Relaxed structures: NiRh on amorphous HfO2

The learned potential PET-MAD made the oxide and the electrode by melting and quenching. DFT then relaxed the atoms toward forces of 0.1 eV/Å.

A periodic stack of oxide and electrode (Hf42Ni50O84Rh49), relaxed in r2SCAN:
225
Lattice="10.5 0 0 0 10.5 0 0 0 26.216" pbc="T T T"
Hf 3.656 5.846 0.175
Hf 5.116 0.214 0.395
O 8.565 3.04 0.451
O 0.881 2.201 0.895
O 6.661 9.28 0.91
Hf 6.641 7.146 1.03
O 10.44 7.858 1.169
O 8.672 0.621 1.462
O 3.104 4.326 1.582
O 0.353 4.753 1.569
O 5.269 5.79 1.582
O 2.852 6.9 1.767
O 4.33 9.552 1.918
O 1.589 9.903 1.919
Hf 10.128 9.736 1.97
O 5.679 1.228 2.159
O 8.301 6.582 2.218
Hf 1.648 3.294 2.474
Hf 10.275 6.367 2.54
Hf 8.713 2.075 2.887
Hf 2.831 8.688 2.897
O 6.283 7.765 2.959
Hf 6.426 9.765 3.001
Hf 3.949 5.468 3.111
O 8.711 8.951 3.291
O 2.576 1.719 3.371
O 10.4 3.068 3.56
O 10.177 0.545 3.674
Hf 4.566 1.794 3.712
O 5.01 3.804 3.67
O 0.951 7.598 3.72
O 7.617 0.782 3.943
O 7.78 3.478 3.967
O 2.296 4.605 4.062
O 3.939 7.227 4.181
Hf 7.84 7.201 4.236
O 9.409 5.779 4.297
O 4.901 10.381 4.35
O 2.205 9.586 4.731
Hf 1.259 1.021 5.053
O 6.368 6.117 5.145
O 6.953 9.037 5.087
Hf 8.83 10.101 5.202
Hf 9.543 3.944 5.299
Hf 6.266 3.95 5.363
O 5.541 2.034 5.543
O 9.363 8.037 5.697
Hf 1.035 8.151 5.679
O 2.551 2.363 5.874
O 10.107 2.062 5.973
Hf 4.611 6.932 6.047
O 0.218 10.058 6.111
Hf 5.79 0.017 6.22
Hf 2.422 4.356 6.183
O 4.473 4.827 6.161
O 2.494 6.686 6.264
O 0.481 4.776 6.377
O 7.951 4.045 6.452
O 7.7 0.396 6.672
O 4.842 8.746 6.849
Ni 9.253 7.764 7.612
Ni 1.077 0.116 7.738
Rh 3.137 1.467 7.807
Ni 9.768 2.165 7.987
Ni 5.369 4.815 7.968
Ni 3.24 9.189 8.005
Ni 7.524 3.72 8.225
Ni 2.289 6.55 8.207
Ni 0.473 4.381 8.27
Ni 7.405 10.475 8.511
Ni 5.923 8.417 8.6
Ni 0.98 8.477 8.721
Rh 2.992 4.009 8.766
Rh 5.404 2.585 8.913
Rh 7.41 6.255 8.925
Ni 4.893 0.218 9.03
Ni 1.283 2.148 9.348
Rh 9.89 0.149 9.492
Rh 10.085 6.518 9.535
Rh 4.44 6.314 9.56
Rh 8.325 8.552 9.75
Ni 2.293 10.386 9.795
Rh 7.748 1.861 9.97
Rh 9.046 4.217 10.015
Ni 3.474 1.903 10.276
Ni 6.378 4.5 10.289
Rh 4.107 8.752 10.383
Rh 1.159 4.519 10.561
Rh 2.04 6.937 10.594
Rh 6.441 10.041 10.784
Ni 10.049 2.219 10.882
Rh 6.316 7.382 11.063
Rh 0.121 8.681 11.057
Rh 3.941 4.232 11.173
Ni 5.675 2.352 11.394
Ni 0.87 0.432 11.554
Ni 8.129 5.824 11.556
Ni 8.743 0.225 11.856
Ni 1.859 2.593 11.933
Ni 4.135 0.493 12.008
Rh 0.016 6.38 12.303
Rh 4.046 6.711 12.283
Ni 8.526 8.199 12.276
Rh 2.404 9.016 12.251
Rh 8.107 2.895 12.355
Ni 10.335 3.943 12.596
Rh 6.027 4.684 12.759
Ni 6.567 0.675 12.888
Ni 2.321 4.89 12.931
Rh 5.214 8.993 12.918
Ni 10.295 1.672 13.259
Rh 3.967 2.708 13.311
Rh 10.335 9.678 13.559
Rh 2.185 0.688 13.657
Rh 6.844 6.931 13.712
Ni 8.517 5.089 13.761
Ni 6.444 2.665 14.085
Rh 1.976 7.043 14.052
Ni 7.481 9.311 14.144
Ni 8.345 0.995 14.412
Rh 1.479 3.102 14.448
Ni 0.308 5.238 14.547
Ni 3.2 9.15 14.529
Rh 9.473 7.412 14.553
Rh 4.514 5.936 14.681
Rh 4.941 0.585 14.811
Rh 9.274 3.171 15.121
Rh 5.322 8.421 15.404
Rh 0.486 1.015 15.706
Rh 4.726 3.432 15.652
Rh 6.868 4.868 15.707
Ni 2.53 4.974 15.711
Rh 1.053 8.822 15.743
Ni 2.966 1.704 15.789
Rh 9.138 9.668 16.009
Ni 7.155 2.199 16.229
Ni 9.152 5.596 16.268
Rh 7.427 7.515 16.296
Ni 0.836 6.463 16.475
Rh 3.173 7.454 16.482
Rh 6.78 10.32 16.471
Ni 2.973 10.127 16.687
Rh 0.621 3.553 17.033
Ni 4.807 1.341 17.409
Ni 3.075 3.374 17.386
Rh 4.736 5.459 17.386
Rh 9.255 1.341 17.578
Ni 8.612 3.688 17.55
Rh 9.605 7.748 17.678
Ni 0.471 9.974 17.828
Ni 1.712 1.474 17.897
Ni 6.242 3.536 17.871
Rh 4.944 9.209 17.862
Ni 2.263 5.447 18.231
Rh 7.48 5.794 18.189
Ni 10.198 5.441 18.401
Ni 1.433 7.796 18.369
Ni 3.73 7.324 18.812
Rh 2.62 9.764 19.067
O 5.617 2.068 19.181
O 8.219 0.408 19.424
Hf 4.135 3.397 19.575
O 5.885 9.181 19.756
Hf 1.068 3.526 20.149
Hf 6.42 0.515 20.211
O 2.749 4.838 20.203
O 0.095 5.26 20.229
O 7.274 6.609 20.156
Hf 9.96 0.174 20.297
O 4.542 7.061 20.418
O 10.174 2.163 20.65
O 2.801 2.264 20.658
O 1.476 10.241 20.878
Hf 9.038 6.186 21.007
O 5.222 4.329 21.092
O 9.772 8.571 21.094
Hf 6.175 7.872 21.266
O 7.188 1.787 21.702
O 8.496 4.288 21.711
Hf 3.836 5.784 21.745
O 4.906 0.591 21.8
Hf 1.252 8.363 21.804
Hf 2.969 0.66 21.966
O 7.022 9.665 22.061
Hf 6.67 3.632 22.225
O 2.071 6.591 22.195
O 9.566 0.449 22.348
O 0.852 3.648 22.313
O 7.819 7.217 22.6
O 2.967 9.185 22.626
Hf 9.637 2.546 22.698
O 10.159 6.353 22.744
O 4.906 7.22 22.889
Hf 8.847 9.053 23.065
O 3.279 4.523 23.264
Hf 6.366 0.736 23.453
O 0.426 8.868 23.513
O 5.334 2.591 23.59
Hf 1.228 5.229 23.581
O 2.444 1.409 23.761
O 6.886 4.842 23.798
O 7.881 2.393 23.986
O 9.674 4.2 24.148
Hf 8.614 6.055 24.229
Hf 3.883 8.342 24.307
O 7.915 10.268 24.401
Hf 3.601 3.01 24.579
O 5.038 10.019 24.588
O 10.393 1.857 24.754
O 9.005 7.94 24.846
O 2.447 6.828 24.922
O 1.872 3.995 25.251
O 0.08 5.988 25.337
Hf 0.555 8.037 25.448
O 2.307 9.358 25.407
Hf 6.812 3.706 25.466
Hf 1.585 0.749 25.656
Hf 8.686 1.064 25.699
O 4.834 4.173 25.719
O 6.5 1.513 25.787
O 4.95 7.332 25.791
Hf 10.452 3.803 26.013
O 7.566 5.617 26.019
O 3.488 1.456 26.134
O 10.326 10.111 26.061

A periodic stack of oxide and electrode (Hf42Ni50O84Rh49), relaxed in r2SCAN:
225
Lattice="10.5 0 0 0 10.5 0 0 0 26.039" pbc="T T T"
O 0.692 0.907 0.041
Hf 7.572 6.916 0.021
O 6.651 9.033 0.284
Hf 7.517 0.335 0.387
O 4.421 1.32 0.443
Hf 5.199 3.246 0.43
O 9.317 8.127 0.417
O 6.978 2.218 0.914
O 3.778 9.119 0.861
Hf 2.422 7.567 1.015
O 0.971 5.918 1.067
O 9.159 0.12 1.551
O 2.249 0.756 1.877
Hf 0.272 1.491 1.933
O 6.751 7.001 1.866
Hf 5.364 8.559 1.946
O 3.889 3.251 2.039
O 9.315 3.37 1.951
O 4.04 6.784 2.003
O 6.034 4.355 2.08
O 6.165 10.49 2.189
O 1.397 8.626 2.4
Hf 9.84 8.557 2.372
Hf 4.154 1.149 2.533
Hf 0.031 4.878 2.603
O 9.304 6.545 2.691
Hf 7.489 3.118 2.837
O 1.065 3.086 2.951
Hf 4.319 5.052 3.024
O 8.186 8.809 3.381
O 2.204 5.34 3.483
O 3.932 9.786 3.475
O 0.26 0.44 3.663
Hf 7.414 6.787 3.81
O 8.364 1.578 3.872
O 5.736 1.82 3.906
O 5.957 8.381 4.02
O 7.916 4.658 4.099
Hf 7.139 10.446 4.082
O 2.964 1.612 4.274
Hf 1.899 9.835 4.291
O 5.47 5.882 4.399
O 0.145 8.216 4.456
Hf 2.025 3.489 4.699
O 0.022 4.935 4.723
O 4.129 3.674 4.992
O 2.755 8.019 4.952
Hf 1.328 6.614 5.062
Hf 9.806 1.201 5.438
Hf 4.571 8.786 5.46
O 8.371 6.921 5.594
O 8.504 10.123 5.61
Hf 4.535 1.604 5.672
O 5.863 10.494 5.671
O 0.917 2.412 5.876
O 3.307 10.378 5.943
Hf 8.688 4.779 6.038
O 2.539 5.248 6.061
O 0.581 10.092 6.062
O 8.786 2.812 6.214
Hf 4.679 5.263 6.316
Hf 9.576 8.524 6.373
O 6.678 4.692 6.534
O 4.872 7.233 6.639
O 0.384 6.946 6.753
Ni 6.149 10.23 7.575
Ni 3.423 10.039 7.834
Ni 0.565 0.115 7.906
Ni 2.085 4.98 7.895
Ni 6.845 6.014 7.942
Rh 0.981 2.658 8.003
Ni 8.985 2.534 8.132
Ni 5.901 3.624 8.057
Rh 7.482 8.333 8.416
Rh 4.851 1.513 8.56
Ni 0.744 6.791 8.606
Rh 4.869 8.191 8.653
Ni 8.425 0.259 8.755
Ni 10.395 4.527 9.136
Rh 4.39 5.648 9.099
Ni 7.893 4.358 9.228
Rh 9.902 8.845 9.174
Rh 3.29 3.383 9.262
Rh 2.299 1.008 9.436
Ni 1.782 9.029 9.401
Ni 7.071 2.051 9.724
Ni 8.986 6.454 9.662
Rh 6.252 10.261 10.007
Ni 10.464 0.724 10.132
Ni 2.005 5.348 10.234
Rh 6.57 6.465 10.3
Ni 3.824 9.829 10.268
Ni 3.219 7.44 10.428
Rh 9.25 2.778 10.611
Ni 1.22 2.955 10.606
Rh 5.616 3.802 10.615
Rh 8.019 8.509 10.872
Ni 4.102 1.788 11.02
Rh 0.57 7.255 10.958
Ni 8.197 0.578 11.461
Ni 7.842 4.78 11.554
Rh 5.408 8.429 11.645
Rh 10.414 4.82 11.739
Ni 3.167 3.896 11.791
Rh 4.595 5.88 11.853
Rh 10.169 9.546 11.902
Rh 1.898 0.984 12.053
Rh 2.169 8.903 12.104
Ni 9.041 6.755 12.347
Rh 6.091 1.479 12.366
Ni 4.117 10.452 12.536
Rh 2.221 6.176 12.736
Ni 10.088 1.417 12.762
Ni 8.123 2.783 12.775
Ni 1.203 3.218 13.142
Rh 6.711 6.587 13.066
Rh 5.906 3.983 13.319
Rh 8.031 8.87 13.331
Rh 3.662 2.323 13.586
Ni 0.317 7.724 13.6
Ni 8.51 4.796 13.818
Rh 3.953 8.206 13.804
Ni 5.934 9.884 13.893
Rh 8.049 0.862 14.281
Rh 0.331 5.306 14.341
Ni 10.069 9.923 14.348
Ni 4.464 5.956 14.39
Ni 2.677 4.388 14.605
Rh 1.322 1.279 14.744
Ni 9.799 2.788 14.744
Ni 1.745 9.156 14.725
Ni 8.843 7.033 14.855
Rh 3.675 0.03 14.955
Ni 6.138 7.834 15.131
Rh 5.629 1.527 15.164
Ni 2.035 6.883 15.203
Ni 6.854 5.561 15.298
Rh 7.462 3.118 15.473
Rh 4.901 4 15.785
Rh 8.019 9.242 15.878
Rh 9.144 4.912 16.282
Rh 3.208 2.257 16.434
Rh 0.97 3.715 16.394
Rh 3.767 8.291 16.433
Rh 10.46 8.44 16.431
Rh 9.887 0.576 16.514
Ni 7.343 0.863 16.934
Rh 2.92 5.439 16.947
Rh 5.24 6.335 16.929
Rh 2.105 10.292 16.954
Ni 0.517 6.109 17.122
Rh 4.74 0.176 17.294
Ni 9.097 2.697 17.339
Rh 8.181 7.001 17.378
Rh 6.146 8.663 17.527
Ni 5.658 2.456 17.61
Rh 6.953 4.548 17.615
Ni 1.099 1.829 17.845
Ni 1.876 7.872 17.898
Ni 8.537 9.469 18.281
Rh 0.409 9.892 18.742
Ni 1.481 4.64 18.854
Ni 10.064 7.545 18.888
O 9.159 2.615 19.235
Ni 6.117 6.539 19.157
Hf 3.488 1.533 19.53
O 5.384 2.356 19.538
O 1.748 2.679 19.492
Hf 8.491 4.843 19.696
O 7.38 10.058 19.707
Hf 7.467 1.598 19.822
O 4.848 7.765 20.215
O 5.084 5.125 20.265
O 2.172 5.503 20.526
O 7.548 6.427 20.498
O 3.884 10.401 20.47
O 0.885 0.339 20.552
O 10.331 4.42 20.554
Hf 5.635 9.55 20.597
Hf 0.099 2.23 20.686
O 7.384 3.573 20.755
O 9.971 7.313 20.855
Hf 3.83 6.375 21.197
Hf 5.43 3.498 21.374
O 6.29 1.053 21.526
O 8.884 1.333 21.474
O 3.63 2.478 21.537
Hf 0.407 9.119 21.453
Hf 0.596 5.87 21.788
O 1.919 7.723 21.838
Hf 8.019 7.284 22.23
O 6.383 8.772 22.339
O 0.883 2.521 22.535
O 9.188 9.02 22.514
O 4.162 4.735 22.579
O 9.135 5.56 22.713
Hf 7.556 1.348 23.083
O 6.582 5.904 23.114
O 4.17 7.301 23.09
O 6.437 3.076 23.232
Hf 2.754 3.219 23.214
O 1.576 4.947 23.334
O 0.961 9.767 23.35
Hf 2.398 8.161 23.831
O 8.877 2.755 23.881
Hf 7.86 4.504 23.934
O 0.374 7.183 23.922
Hf 4.801 5.678 24.319
O 7.938 7.955 24.322
Hf 5.708 8.938 24.263
O 3.789 9.61 24.327
O 2.412 1.634 24.388
Hf 0.179 1.84 24.371
O 6.492 0.324 24.505
Hf 9.859 8.925 24.541
O 9.023 0.351 24.709
O 3.941 3.904 25.002
Hf 0.59 5.472 25.142
O 2.738 6.575 25.206
O 0.537 3.518 25.344
O 8.991 5.5 25.431
O 5.558 7.219 25.374
O 6.416 4.803 25.475
O 1.512 8.889 25.658
Hf 2.697 0.247 25.86

A periodic stack of oxide and electrode (Hf42Ni50O84Rh49), relaxed in r2SCAN:
225
Lattice="10.5 0 0 0 10.5 0 0 0 25.9315" pbc="T T T"
Hf 3.378 6.851 0.02
O 1.208 0.354 0.159
O 6.279 0.531 0.296
Hf 1.223 4.308 0.46
Hf 6.844 9.149 0.703
O 9.873 5.445 0.899
O 7.265 5.053 0.99
O 8.243 2.107 1.129
O 10.482 3.016 1.349
O 7.928 7.517 1.359
Hf 10.241 0.945 1.498
O 4.982 2.593 1.479
O 1.963 6.005 1.544
O 4.631 6.049 1.509
O 3.023 8.439 1.512
O 3.711 0.316 1.678
O 2.663 3.582 1.936
Hf 8.748 3.993 2.039
Hf 1.043 7.801 2.059
Hf 6.491 1.43 2.168
O 5.592 8.506 2.166
O 10.335 9.422 2.166
Hf 6.391 6.596 2.406
O 7.663 10.173 2.36
O 1.363 1.255 2.633
Hf 3.373 1.918 2.931
Hf 3.404 5.173 3.004
Hf 3.94 9.313 3.182
O 7.434 5.186 3.448
O 7.454 2.727 3.455
O 5.255 0.731 3.634
O 9.597 0.998 3.635
O 9.883 4.447 3.691
O 10.246 7.278 3.692
O 2.265 8.052 3.681
Hf 8.877 9.318 3.75
O 5.002 6.156 4.021
O 7.705 7.729 4.023
O 4.397 3.541 4.053
O 2.855 0.158 4.229
O 1.992 5.402 4.413
Hf 0.983 0.801 4.589
O 2.1 2.657 4.66
Hf 8.716 6.092 4.767
O 4.987 8.865 4.945
Hf 6.319 4.253 4.994
O 0.181 9.432 5.117
O 7.712 0.031 5.177
Hf 8.413 1.989 5.159
Hf 0.641 4.094 5.275
Hf 1.211 7.466 5.327
O 8.305 4.042 5.631
Hf 5.64 0.226 5.679
O 10.377 2.142 5.825
O 6.388 2.315 5.764
O 6.876 6.13 5.884
O 10.428 5.925 5.975
Hf 4.965 7.083 5.963
Hf 3.499 3.222 6.115
O 2.98 7.109 6.154
O 4.071 1.355 6.263
O 4.726 4.833 6.271
O 1.847 3.947 6.956
Ni 0.392 9.533 7.079
Ni 9.43 5.91 7.638
Ni 0.399 1.341 7.66
Ni 8.571 8.255 7.747
Rh 3.067 0.405 7.841
Ni 6.999 6.525 7.793
Rh 6.311 2.514 7.935
Rh 2.686 8.266 7.857
Ni 5.065 9.209 7.877
Rh 7.213 10.386 7.867
Ni 5.2 4.858 8.128
Ni 2.244 2.884 8.587
Rh 0.275 7.596 8.602
Rh 8.681 1.904 8.777
Rh 0.025 3.911 8.775
Rh 7.965 4.373 8.767
Ni 4.685 7.086 8.829
Ni 5.213 0.759 9.186
Rh 9.349 9.914 9.316
Rh 1.357 9.851 9.402
Rh 6.661 8.411 9.588
Rh 4.503 3.207 9.779
Rh 3.127 5.38 9.844
Ni 8.61 6.808 9.795
Ni 0.411 1.579 10.022
Rh 3.821 9.313 10.021
Rh 6.342 5.706 10.14
Ni 7.295 0.431 10.379
Rh 2.892 1.25 10.4
Ni 6.85 2.963 10.443
Ni 2.107 7.613 10.432
Rh 0.386 5.842 10.566
Ni 9.315 3.276 10.806
Ni 10.338 8.281 10.925
Rh 1.438 3.566 11.016
Ni 4.317 7.181 11.318
Ni 5.279 1.47 11.419
Rh 8.067 8.879 11.734
Rh 9.63 0.506 11.774
Rh 5.605 9.516 11.815
Ni 4.862 4.884 11.852
Rh 1.56 9.697 12.025
Ni 3.502 2.928 12.192
Rh 7.73 4.501 12.247
Ni 9.057 6.65 12.224
Ni 7.587 1.739 12.344
Ni 2.574 5.43 12.292
Rh 6.499 6.87 12.445
Ni 1.406 1.611 12.527
Ni 3.572 0.341 12.655
Ni 10.379 4.799 12.705
Ni 1.331 7.31 12.711
Ni 9.66 2.613 13.098
Ni 5.838 3.169 13.077
Ni 3.427 8.533 13.138
Ni 10.003 8.834 13.228
Rh 5.683 0.883 13.806
Ni 1.618 3.72 13.787
Ni 4.449 6.532 13.766
Ni 3.901 4.291 14.088
Rh 8.05 10.3 14.07
Ni 8.015 7.655 14.219
Rh 0.123 0.456 14.3
Rh 5.707 8.834 14.269
Ni 6.333 5.093 14.378
Rh 3.282 1.917 14.466
Rh 10.346 6.706 14.501
Ni 7.74 2.338 14.741
Rh 8.744 4.732 14.657
Ni 2.197 5.974 14.73
Ni 1.599 9.008 14.72
Ni 3.811 10.185 15.223
Rh 10.452 2.752 15.373
Rh 5.48 2.983 15.611
Rh 3.594 7.821 15.727
Rh 9.632 8.873 15.717
Rh 6.312 7.081 15.885
Rh 6.395 0.384 16.186
Ni 1.758 0.916 16.158
Ni 0.373 5.039 16.177
Rh 4.329 5.42 16.192
Rh 2.337 3.41 16.258
Rh 8.913 0.907 16.531
Rh 8.737 6.464 16.735
Rh 1.103 7.47 16.692
Ni 4.127 1.308 16.994
Rh 8.69 3.582 17.029
Ni 6.579 4.796 17.09
Ni 5.265 9.049 17.224
Rh 7.735 8.988 17.379
Rh 2.859 9.613 17.513
Rh 0.282 10.008 17.578
Rh 0.426 2.263 17.841
Ni 4.309 3.609 17.84
Rh 2.315 5.46 17.77
Rh 6.495 2.339 17.857
Ni 3.858 7.313 18.122
Ni 6.348 7.056 18.222
Ni 10.176 4.933 18.41
O 1.288 9.584 19.284
O 1.16 5.8 19.489
O 6.837 5.888 19.602
O 3.625 3.662 19.688
O 1.323 2.106 19.78
O 7.1 2.169 19.868
O 3.376 7.559 19.974
O 9.879 4.042 20.138
Hf 5.001 2.263 20.153
Hf 4.569 5.703 20.243
Hf 1.054 7.721 20.249
O 9.572 7.95 20.19
Hf 7.908 4.142 20.268
Hf 1.519 4.008 20.415
Hf 4.776 9.105 20.361
O 3.913 0.486 20.538
O 6.73 9.713 20.5
Hf 7.72 7.514 20.643
Hf 0.966 0.419 20.784
O 5.751 4.152 21.102
O 9.556 0.581 21.159
O 5.504 7.24 21.316
Hf 7.638 0.926 21.447
O 3.058 5.22 21.496
O 8.368 5.742 21.606
O 1.626 9.076 21.679
O 5.581 1.624 22.091
O 7.932 3.025 22.11
O 0.701 6.756 22.14
O 1.968 1.328 22.403
O 0.924 4.014 22.358
O 7.509 8.223 22.54
O 4.667 9.318 22.452
Hf 3.874 0.604 22.797
Hf 9.91 5.353 22.96
Hf 6.341 3.982 23.125
O 7.66 0.319 23.402
Hf 2.608 4.832 23.436
Hf 5.65 7.725 23.422
O 4.214 3.519 23.472
Hf 1.306 8.16 23.567
O 10.499 9.821 23.637
O 5.739 5.804 23.683
O 3.037 6.859 23.825
Hf 8.698 9.078 23.957
O 2.51 9.862 23.963
O 8.314 4.857 24.188
O 9.711 7.255 24.212
Hf 0.961 1.165 24.25
O 0.843 5.181 24.566
O 9.728 1.906 24.721
O 4.045 1.023 24.825
O 6.305 2.869 24.826
O 7.152 7.931 24.948
Hf 7.794 1.478 25.091
O 2.036 2.782 25.085
O 4.642 8.428 25.328
Hf 4.243 2.913 25.48
O 3.305 4.843 25.508
Hf 8.394 6.204 25.69
O 1.595 8.045 25.691
O 8.615 10.065 25.753
Hf 3.076 9.885 25.917

A periodic stack of oxide and electrode (Hf42Ni50O84Rh49), relaxed in r2SCAN:
225
Lattice="10.5 0 0 0 10.5 0 0 0 25.9491" pbc="T T T"
O 9.854 0.303 0.004
O 9.147 8.346 0.048
O 5.134 0.655 0.18
Hf 3.506 7.248 0.329
Hf 3.434 2.111 0.376
Hf 7.454 7.256 0.56
O 1.498 1.468 0.765
O 9.249 6.108 1.026
O 7.509 10.434 0.98
O 9.133 2.833 1.053
O 5.447 7.839 1.123
O 3.2 9.176 1.121
O 4.261 5.554 1.306
O 1.709 6.615 1.29
Hf 7.119 1.95 1.402
O 6.895 5.386 1.514
O 5.284 3.002 1.553
Hf 5.257 9.847 1.7
O 0.812 9.567 1.83
O 2.811 3.467 2.001
Hf 9.27 9.525 2.021
O 3.648 0.966 2.223
Hf 8.909 4.541 2.183
O 7.658 8.199 2.426
Hf 2.206 5.309 2.694
O 6.098 0.833 2.966
O 7.659 3.077 2.989
O 0.258 4.222 2.982
Hf 2.308 10.156 3.041
Hf 5.633 5.712 3.091
O 9.046 0.393 3.357
Hf 4.131 2.658 3.36
O 3.754 6.329 3.58
O 9.829 8.104 3.586
O 4.504 9.405 3.559
O 1.411 1.202 3.929
O 7.902 5.47 3.863
O 5.5 4.043 4.202
O 1.42 6.108 4.443
O 5.976 7.188 4.415
Hf 7.999 7.566 4.407
Hf 0.708 2.934 4.474
O 2.666 3.807 4.502
O 2.246 8.759 4.537
Hf 5.672 0.128 4.92
O 4.104 1.413 4.935
O 9.332 2.496 5.028
Hf 7.458 3.529 4.972
Hf 4.099 7.886 4.981
O 7.462 9.467 5.124
Hf 0.53 7.838 5.193
Hf 8.87 0.473 5.33
O 6.928 1.626 5.535
O 10.369 9.724 5.731
O 9.229 6.978 5.925
Hf 2.456 5.159 6.097
O 4.746 9.332 6.197
O 0.606 4.071 6.274
O 3.921 6.484 6.384
O 8.209 4.629 6.472
Ni 3.627 1.843 6.714
O 1.116 6.614 6.814
Hf 9.867 5.482 7.266
Ni 10.377 9.494 7.609
Rh 6.039 2.013 7.667
Ni 1.511 3.168 7.837
Ni 4.434 10.233 7.873
Ni 8.09 3.46 7.974
Ni 3.881 3.621 8.135
Ni 4.671 6.106 8.123
Rh 8.626 0.909 8.3
Ni 7.255 6.317 8.321
Rh 8.093 8.741 8.263
Ni 0.577 0.997 8.382
Rh 0.816 7.428 8.727
Ni 2.214 5.363 8.831
Ni 5.627 8.238 8.75
Ni 6.084 4.257 8.934
Rh 2.899 1.416 8.977
Ni 6.479 0.054 9.098
Rh 9.984 2.942 9.448
Rh 1.994 9.608 9.498
Ni 9.095 7.09 9.86
Ni 9.924 9.482 9.926
Ni 7.4 2.417 9.951
Rh 5.024 2.22 10.115
Ni 0.253 5.273 10.086
Rh 3.458 7.422 10.071
Rh 4.04 4.886 10.203
Ni 6.053 6.346 10.246
Ni 1.845 3.403 10.312
Rh 8.242 4.82 10.317
Rh 4.488 9.816 10.4
Rh 7.189 8.747 10.648
Ni 1.031 1.11 10.677
Rh 9.062 1.029 11.059
Rh 1.057 7.874 11.209
Ni 6.578 0.537 11.516
Ni 3.363 1.165 11.539
Ni 6.052 4.139 11.473
Ni 10.174 3.482 11.858
Ni 5.261 7.862 11.862
Ni 3.533 3.456 11.993
Rh 2.057 5.511 11.983
Rh 9.096 8.305 12.165
Rh 10.007 6.013 12.343
Ni 0.085 10.147 12.297
Ni 2.335 9.856 12.427
Rh 7.714 2.722 12.464
Rh 7.228 6.204 12.503
Rh 4.564 5.695 12.693
Ni 3.077 7.718 12.704
Rh 1.577 2.14 12.845
Rh 5.229 2.065 12.94
Rh 4.819 9.953 13.093
Ni 6.973 8.708 13.287
Rh 9.639 1.621 13.688
Ni 0.841 8.161 13.693
Ni 0.978 4.395 13.889
Rh 8.89 4.487 13.97
Rh 7.152 0.583 14.069
Rh 6.215 4.253 14.108
Ni 9.146 9.598 14.208
Ni 1.001 0.029 14.423
Rh 3.436 3.64 14.399
Rh 3.317 0.962 14.511
Ni 5.8 6.827 14.615
Rh 8.471 7.159 14.622
Rh 2.96 6.285 14.717
Ni 0.312 6.317 15.04
Rh 2.961 8.916 14.958
Rh 1.03 2.401 15.384
Ni 7.987 2.645 15.365
Rh 5.481 2.091 15.542
Rh 5.878 9.223 15.484
Ni 7.582 5.058 16.043
Rh 0.229 8.746 16.045
Rh 9.646 0.622 16.113
Rh 4.832 4.939 16.233
Rh 9.988 4.261 16.343
Rh 2.086 4.582 16.461
Ni 8.294 9.039 16.461
Rh 3.27 2.319 16.77
Rh 4.263 7.52 16.833
Rh 1.609 0.311 16.905
Rh 7.164 0.763 16.945
Rh 6.805 7.19 16.884
Rh 1.771 7.038 16.977
Rh 4.193 10.361 16.977
Rh 9.421 6.707 17.121
Ni 6.635 3.303 17.343
Ni 8.974 2.42 17.535
Ni 0.994 2.743 18.098
Ni 6.208 9.303 18.087
Ni 8.391 4.678 18.284
Ni 0.648 5.22 18.344
Ni 6.01 5.424 18.329
Ni 5.218 1.701 18.351
Ni 3.907 3.92 18.428
Ni 2.664 8.993 18.38
Ni 2.859 1.195 18.86
O 9.893 2.103 19.193
O 0.783 8.821 19.209
Hf 0.281 0.229 19.387
Hf 7.81 1.835 19.794
O 1.818 5.982 19.871
O 7.795 3.841 19.952
O 3.697 8.387 20.002
O 6.38 9.279 19.995
O 5.939 5.979 20.15
O 5.827 1.388 20.193
Hf 3.993 6.408 20.208
O 3.574 4.288 20.341
Hf 0.227 7.234 20.27
O 8.919 0.011 20.39
O 8.714 7.523 20.36
O 3.296 0.986 20.666
Hf 1.458 4.141 20.883
Hf 4.649 9.926 20.911
Hf 7.862 5.621 20.96
O 10.012 5.366 21.08
Hf 4.552 2.679 21.182
O 0.882 0.515 21.302
Hf 7.73 8.932 21.409
O 7.917 1.853 21.852
O 0.146 3.016 21.934
O 0.941 7.957 21.891
O 4.017 6.71 22.226
O 2.793 2.943 22.345
O 7.175 7.084 22.274
Hf 9.779 1.159 22.376
O 5.611 3.635 22.503
O 5.827 9.206 22.502
O 3.142 9.491 22.51
O 1.623 5.203 22.589
Hf 2.415 0.88 22.693
O 4.63 1.062 22.673
O 8.044 4.537 22.727
O 8.857 9.836 22.986
Hf 9.974 4.656 23.2
Hf 2.346 7.665 23.166
Hf 7.134 2.771 23.517
Hf 5.744 7.164 23.658
O 9.92 6.566 23.774
O 0.734 0.868 23.924
Hf 3.039 4.42 23.938
O 9.22 2.474 24.005
O 6.87 0.797 24.207
Hf 5.02 10.288 24.196
O 4.147 8.293 24.547
O 4.556 5.717 24.601
O 3.07 0.507 24.768
O 2.221 6.19 24.793
O 1.299 8.415 24.849
O 6.729 8.639 24.893
Hf 8.27 9.982 24.911
O 4.443 3.236 24.965
O 6.891 6.045 24.989
O 2 3.208 25.077
O 10.425 4.536 25.21
Hf 0.055 2.483 25.594
O 7.021 3.143 25.558
Hf 0.174 6.633 25.551
Hf 1.364 10.162 25.801
Hf 5.646 4.591 25.942
